Relaxed crystal structures

BaCoTeO6 (P312), relaxed in r2SCAN:
{"group": "P312", "cell": {"a": 5.057, "c": 5.841}, "sites": [["Ba", "1a", 0, 0, 0], ["Co", "1d", "1/3", "2/3", 0.5], ["Te", "1f", "2/3", "1/3", 0.5], ["O", "6l", 0.0073, 0.3906, 0.6851]]}

TiRuSbO6 (P312), relaxed in r2SCAN:
{"group": "P312", "cell": {"a": 4.945, "c": 4.529}, "sites": [["Sb", "1a", 0, 0, 0], ["Ti", "1d", "1/3", "2/3", 0.5], ["Ru", "1f", "2/3", "1/3", 0.5], ["O", "6l", 0.3273, -0.0099, 0.2518]]}

BiZrRuO6 (P312), relaxed in r2SCAN:
{"group": "P312", "cell": {"a": 5.334, "c": 4.936}, "sites": [["Bi", "1a", 0, 0, 0], ["Zr", "1d", "1/3", "2/3", 0.5], ["Ru", "1f", "2/3", "1/3", 0.5], ["O", "6l", 0.3718, 0.0185, 0.279]]}

RhTiSbO6 (P312), relaxed in r2SCAN:
{"group": "P312", "cell": {"a": 4.934, "c": 4.518}, "sites": [["Sb", "1a", 0, 0, 0], ["Ti", "1d", "1/3", "2/3", 0.5], ["Rh", "1f", "2/3", "1/3", 0.5], ["O", "6l", 0.3268, -0.0119, 0.2516]]}
